Relaxed surfaces of Mg2La3Si3 (P63/mcm)

Miller indices refer to the conventional cell with roughly a = 8.6 Å, c = 6.3 Å. A slab's termination, or an adsorbate's site, needn't be the most stable one. Unless it was free, the lattice is the bulk crystal's, which may come from another functional.

A (0001) slab (12 La, 8 Mg and 12 Si atoms), relaxed in r2SCAN+rVV10:
32
Lattice="8.7443 0 0 -4.3721 7.5728 0 0 0 28.2312" pbc="T T F"
Mg 4.372 2.524 8.251
Si 5.463 0.246 9.399
Si 1.854 2.719 9.399
Si 5.8 4.608 9.399
La -1.141 2.281 9.484
La 2.967 5.444 9.484
La -1.826 7.421 9.484
Mg 4.372 2.524 11.039
Mg 0 5.049 11.001
Si -1.557 2.851 12.53
Si 2.682 4.799 12.53
Si -1.125 7.496 12.53
La 6.216 0.048 12.558
La 1.306 2.165 12.558
La 5.594 5.359 12.558
Mg 0 5.049 14.057
Mg 4.372 2.524 14.174
Si 5.497 0.076 15.701
La -1.222 2.214 15.673
Si 1.69 2.774 15.701
Si 5.93 4.722 15.701
La 3.066 5.408 15.673
La -1.844 7.524 15.673
Mg 4.372 2.524 17.231
Mg 0 5.049 17.193
La 6.198 0.152 18.747
La 1.405 2.129 18.747
La 5.513 5.292 18.747
Si -1.428 2.965 18.833
Si 2.519 4.854 18.833
Si -1.091 7.327 18.833
Mg 0 5.049 19.98

A (10-10) slab (12 La, 8 Mg and 12 Si atoms), relaxed in r2SCAN+rVV10 with the first 10 atoms held:
32
Lattice="6.2956 0 0 0 8.7443 0 0 0 28.5577" pbc="T T F"
Si 4.722 1.147 13.165
La 1.574 1.8 13.165
La 4.722 6.945 13.165
Si 1.574 7.597 13.165
La 4.722 3.086 15.393
La 1.574 5.658 15.393
Mg 0 0 15.689
Mg 3.148 0 15.689
Si 1.574 2.76 15.958
Si 4.722 5.985 15.958
La 1.574 1.334 7.826
La 4.722 7.41 7.826
Si 4.722 1.585 8.27
Mg 0 4.372 8.251
Mg 3.148 4.372 8.251
Si 1.574 7.159 8.27
Si 1.574 2.772 10.376
Si 4.722 5.972 10.376
Mg 0 0 10.582
Mg 3.148 0 10.582
La 4.722 3.035 10.896
La 1.574 5.709 10.896
Si 4.722 1.69 18.059
Si 1.574 7.054 18.059
Mg 0 4.372 18.32
Mg 3.148 4.372 18.32
La 1.574 1.256 18.456
La 4.722 7.488 18.456
Si 1.574 3.185 20.6
Si 4.722 5.559 20.6
La 4.722 2.719 20.867
La 1.574 6.025 20.867

A (11-22) slab (30 La, 20 Mg and 30 Si atoms), relaxed in r2SCAN+rVV10:
80
Lattice="10.7748 0 0 0 15.1455 0 0 0 27.0725" pbc="T T F"
La 1.803 2.181 8.028
La 1.803 12.965 8.028
Si 8.382 0 8.115
Si 6.751 4.688 8.337
La 1.195 7.573 8.284
Si 6.751 10.458 8.337
Mg 9.016 2.721 8.376
Mg 9.016 12.425 8.376
Mg 3.815 4.92 8.605
Mg 3.815 10.226 8.605
Si 0.538 4.647 8.716
La 6.194 7.573 8.729
Si 0.538 10.498 8.716
Si 10.695 0 9.009
La 5.881 2.008 9.021
La 5.881 13.137 9.021
Si 3.57 7.573 10.048
Si 3.374 2.782 10.532
La 8.993 5.392 10.46
La 8.993 9.753 10.46
Si 3.374 12.363 10.532
Mg 0.104 2.522 10.946
Mg 0.104 12.623 10.946
Mg 5.638 4.938 10.986
Mg 5.638 10.208 10.986
La 2.508 0 11.13
La 8.477 0 11.144
Si 7.736 2.854 11.372
Si 7.736 12.291 11.372
La 2.088 5.335 11.504
La 2.088 9.811 11.504
Si 7.359 7.573 11.629
Si 0.216 0 13.003
La 5.353 2.201 12.994
La 5.353 12.944 12.994
Si 10.524 4.762 13.223
Si 10.524 10.383 13.223
La 4.904 7.573 13.282
Mg 1.969 2.448 13.536
Mg 7.357 5.06 13.536
Mg 7.357 10.085 13.536
Mg 1.969 12.698 13.536
Si 4.189 4.762 13.85
La 9.81 7.573 13.791
Si 4.189 10.383 13.85
Si 3.723 0 14.07
La 9.361 2.201 14.079
La 9.361 12.944 14.079
Si 7.355 7.573 15.443
La 1.851 5.335 15.569
La 1.851 9.811 15.569
Si 6.977 2.854 15.7
Si 6.977 12.291 15.7
La 1.431 0 15.942
La 6.236 0 15.929
Mg 3.835 2.522 16.126
Mg 9.075 4.938 16.086
Mg 9.075 10.208 16.086
Mg 3.835 12.623 16.126
Si 0.565 2.782 16.541
Si 0.565 12.363 16.541
La 5.721 5.392 16.613
La 5.721 9.753 16.613
Si 0.369 7.573 17.024
Si 4.019 0 18.063
La 8.833 2.008 18.052
La 8.833 13.137 18.052
La 8.52 7.573 18.344
Si 3.401 4.647 18.357
Si 3.401 10.498 18.357
Mg 0.124 4.92 18.467
Mg 0.124 10.226 18.467
Mg 5.698 2.721 18.696
Si 7.963 4.688 18.735
Si 7.963 10.458 18.735
Mg 5.698 12.425 18.696
La 2.744 7.573 18.789
Si 6.332 0 18.957
La 2.136 2.181 19.045
La 2.136 12.965 19.045

A (11-20) slab (18 La, 12 Mg and 18 Si atoms), relaxed in r2SCAN+rVV10 with the first 20 atoms held:
48
Lattice="6.2956 0 0 0 15.1455 0 0 0 28.7564" pbc="T T F"
Mg 0 5.049 12.192
Mg 3.148 5.049 12.192
Mg 0 10.097 12.192
Mg 3.148 10.097 12.192
Si 1.574 7.573 13.339
La 4.722 2.228 13.478
La 4.722 12.918 13.478
Si 1.574 2.793 13.805
Si 1.574 12.353 13.805
La 4.722 7.573 13.992
La 1.574 0 14.765
Si 4.722 4.78 14.952
Si 4.722 10.366 14.952
La 1.574 5.345 15.278
La 1.574 9.801 15.278
Si 4.722 0 15.417
Mg 0 2.524 16.564
Mg 3.148 2.524 16.564
Mg 0 12.621 16.564
Mg 3.148 12.621 16.564
Mg 0.009 12.705 7.987
Mg 3.139 12.705 7.987
Si 1.574 14.921 8.741
Si 1.574 10.473 9.01
La 4.722 5.248 9.135
La 4.722 10.007 9.062
La 4.722 0.143 9.382
Si 1.574 4.973 9.646
La 1.574 7.742 10.381
Si 4.722 12.506 10.584
La 1.574 2.245 10.666
Si 4.722 2.852 10.675
Si 4.722 7.696 10.93
La 1.574 12.86 10.889
Si 1.574 15.022 17.826
La 4.722 9.859 17.867
Si 1.574 4.72 18.082
La 4.722 5.328 18.09
Si 1.574 10.212 18.173
La 4.722 14.976 18.376
Si 4.722 2.6 19.111
La 1.574 7.429 19.374
La 1.574 2.324 19.621
Si 4.722 12.245 19.747
La 1.574 12.712 19.694
Si 4.722 7.797 20.016
Mg 3.157 10.013 20.77
Mg 6.286 10.013 20.77

A (10-12) slab (24 La, 16 Mg and 24 Si atoms), relaxed in r2SCAN+rVV10:
64
Lattice="8.7443 0 0 0 16.4019 0 0 0 26.5042" pbc="T T F"
La 7.116 5.141 7.988
La 6 13.342 7.988
Si 1.208 5.596 8.119
Si 3.164 13.797 8.119
Mg 0.129 8.117 8.625
Mg 4.243 16.318 8.625
Si 5.418 2.813 8.853
Si 7.698 11.014 8.853
La 2.487 3.093 8.975
La 1.885 11.294 8.975
Mg 3.725 6.153 9.284
Mg 0.647 14.354 9.284
La 7.674 1.13 9.8
La 5.442 9.331 9.8
Si 1.836 0.377 10.103
Si 2.536 8.578 10.103
Si 6.844 6.869 10.441
Si 6.273 15.07 10.441
Mg 4.452 1.351 11.224
La 0.953 6.104 11.203
Mg 8.664 9.552 11.224
La 3.42 14.305 11.203
La 6.052 4.291 11.712
La 7.065 12.492 11.712
Si 3.144 4.259 11.791
Si 1.228 12.46 11.791
Mg 4.108 7.163 12.187
Mg 0.264 15.364 12.187
Si 7.257 1.782 12.754
La 1.473 2.105 12.834
Si 5.859 9.983 12.754
La 2.899 10.306 12.834
La 7.271 7.561 13.67
La 5.845 15.762 13.67
Si 1.487 7.884 13.75
Si 2.885 16.085 13.75
Mg 4.636 2.503 14.317
Mg 8.48 10.704 14.317
Si 5.601 5.407 14.713
Si 7.516 13.608 14.713
La 2.692 5.375 14.792
La 1.68 13.576 14.792
Mg 0.08 0.114 15.281
La 7.792 3.562 15.301
Mg 4.292 8.315 15.281
La 5.325 11.763 15.301
Si 1.901 2.797 16.063
Si 2.471 10.998 16.063
Si 6.208 1.088 16.401
Si 6.908 9.289 16.401
La 3.302 0.335 16.704
La 1.07 8.536 16.704
Mg 5.02 3.513 17.22
Mg 8.097 11.714 17.22
La 6.257 6.573 17.529
La 6.859 14.774 17.529
Si 3.326 6.853 17.651
Si 1.046 15.054 17.651
Mg 8.615 1.549 17.879
Mg 4.502 9.749 17.879
Si 7.537 4.07 18.385
Si 5.58 12.271 18.385
La 1.628 4.525 18.516
La 2.744 12.726 18.516

A (10-11) slab (18 La, 12 Mg and 18 Si atoms), relaxed in r2SCAN+rVV10:
48
Lattice="8.7443 0 0 4.3721 9.8479 0 0 0 29.7356" pbc="T T F"
La 11.675 9.309 7.949
Si 5.643 8.518 8.376
Mg 4.171 6.06 8.588
La 6.152 3.237 8.917
Si 3.342 3.022 8.957
Mg 4.24 0.176 9.232
Si 10.434 7.287 9.484
La 7.472 6.818 9.898
La 1.261 1.292 10.184
Si 7.061 1.004 10.537
Mg 4.337 7.995 10.846
La 2.485 4.985 11.216
Si 5.504 5.069 11.272
Mg 4.353 2.142 11.613
Si 7.116 9.194 11.863
La 10.042 8.791 12.231
La 7.45 3.338 12.697
Si 1.603 2.839 13.019
Mg 8.771 0.192 13.252
Si 3.215 7.008 13.626
La 6.163 7.066 13.684
Mg 4.346 4.124 14.044
Si 6.007 1.339 14.26
La 3.121 0.919 14.658
La 9.996 5.332 15.078
Si 7.109 4.912 15.475
Mg 8.77 2.126 15.692
La 11.326 9.033 16.052
Si 5.53 9.091 16.109
Mg 4.345 6.059 16.484
Si 2.769 3.412 16.717
La 5.666 2.913 17.038
La 7.447 7.307 17.505
Si 10.372 6.905 17.873
Mg 8.763 4.109 18.123
Si 7.612 1.182 18.464
La 1.887 1.266 18.52
Mg 4.407 8.104 18.889
Si 6.055 5.246 19.199
La 3.111 4.959 19.551
La 10.016 9.281 19.838
Si 7.054 8.811 20.252
Mg 8.877 6.075 20.504
La 6.964 3.014 20.818
Si 9.774 3.228 20.778
Mg 0.201 0.191 21.147
Si 11.845 7.581 21.359
La 5.814 6.79 21.787

A (21-30) slab (24 La, 16 Mg and 24 Si atoms), relaxed in r2SCAN+rVV10 with the first 26 atoms held:
64
Lattice="6.2956 0 0 0 23.1352 0 0 0 28.1551" pbc="T T F"
La 1.574 14.094 11.748
Si 1.574 5.825 11.839
Si 1.574 1.043 12.286
La 1.574 8.749 12.254
La 4.722 1.166 12.927
Si 4.722 8.872 12.895
Si 4.722 4.09 13.341
La 4.722 18.956 13.432
Mg 0 11.568 13.544
Mg 3.148 11.568 13.544
Si 1.574 19.573 13.646
La 1.574 3.597 13.769
La 4.722 14.581 14.274
Si 4.722 21.74 14.397
Mg 0 6.61 14.499
Mg 3.148 6.61 14.499
La 1.574 22.357 14.611
Si 1.574 14.087 14.702
Si 1.574 9.306 15.148
La 1.574 17.011 15.116
La 4.722 9.429 15.789
Si 4.722 17.135 15.757
Si 4.722 12.353 16.204
La 4.722 4.083 16.295
Mg 0 19.83 16.407
Mg 3.148 19.83 16.407
Mg 0.004 18.2 8.049
Mg 3.144 18.2 8.049
La 4.722 21.072 8.574
Si 1.574 20.675 8.707
Si 1.574 16.147 9.216
La 1.574 0.441 9.41
La 4.722 15.892 9.861
Si 4.722 0.526 9.997
Si 4.722 18.856 10.517
La 4.722 10.882 10.583
Mg 0.006 3.237 10.821
Mg 3.142 3.237 10.821
La 1.574 18.568 10.902
Si 1.574 11.294 11.018
La 4.722 6.247 11.432
Si 4.722 13.502 11.647
Mg 3.172 21.52 11.642
Mg 6.271 21.52 11.642
Si 1.574 4.716 16.387
La 1.574 11.887 16.556
Si 4.722 6.888 17.04
La 4.722 22.78 17.168
Mg 3.17 14.909 17.423
Mg 6.273 14.909 17.423
La 1.574 7.333 17.471
Si 1.574 22.514 17.525
Si 1.574 17.74 18.11
La 1.574 2.361 18.189
La 4.722 17.891 18.64
Si 4.722 2.108 18.812
La 4.722 12.49 19.241
Si 1.574 13.068 19.183
La 1.574 20.363 19.507
Si 4.722 20.828 19.498
Si 4.722 15.281 19.882
Mg 3.158 0.093 20.024
Mg 6.285 0.093 20.024
La 1.574 15.664 20.332

A (20-21) slab (24 La, 16 Mg and 24 Si atoms), relaxed in r2SCAN+rVV10 with the first 30 atoms held:
64
Lattice="8.7443 0 0 4.3721 14.693 0 0 0 29.9546" pbc="T T F"
La 3.086 3.989 12.114
Mg 4.372 9.489 12.13
La 1.8 0.143 12.4
Si 7.597 0.143 12.4
Mg 8.744 5.491 12.671
La 7.458 10.991 12.687
Si 10.357 10.699 13.171
Si 2.76 6.978 13.252
La 5.658 6.687 13.736
Mg 4.372 12.187 13.752
Si 1.147 2.841 14.023
La 6.945 2.841 14.023
Mg 8.744 8.188 14.293
La 10.03 13.688 14.309
Si 7.132 13.397 14.794
Si 5.985 9.675 14.874
Mg 8.744 0.191 15.375
La 3.086 9.384 15.358
La 1.8 5.538 15.645
Si 7.597 5.538 15.645
La 3.086 1.693 15.932
Mg 8.744 10.886 15.916
Si 5.985 1.401 16.416
Si 11.504 12.373 16.496
Mg 8.744 2.889 16.997
La 5.658 12.082 16.981
La 6.945 8.236 17.268
Si 9.891 8.236 17.268
Mg 8.744 13.583 17.538
La 5.658 4.39 17.554
La 1.404 3.292 7.978
Si 7.406 2.615 8.569
Mg 4.575 3.884 9.043
Mg 0.168 0.265 9.528
La 7.37 5.642 9.49
Si 2.67 1.703 9.977
Si 10.249 5.448 9.994
La 5.635 1.275 10.558
Mg 4.276 6.691 10.601
La 11.346 12.281 10.847
Si 5.394 12.209 10.947
Mg 8.751 2.877 11.044
La 10.024 8.266 11.12
Si 7.124 8.027 11.506
Si 5.996 4.23 11.637
Si 2.748 4.128 18.033
Si 1.74 0.338 18.234
La 7.543 0.091 18.493
Mg 8.71 5.579 18.651
La 10.389 10.956 18.924
Si 7.491 10.873 18.96
Mg 4.395 1.49 19.164
La 3.096 6.997 19.166
Si 6.058 6.686 19.665
Si 7.06 2.978 19.851
Mg 8.527 8.186 20.139
La 1.277 2.826 20.236
Si 9.955 13.64 20.264
La 7.12 13.559 20.628
Mg 4.283 4.097 20.739
Si 9.987 5.917 21.143
Si 3.421 1.666 21.831
La 7.287 5.271 21.786
La 6.178 1.155 22.003
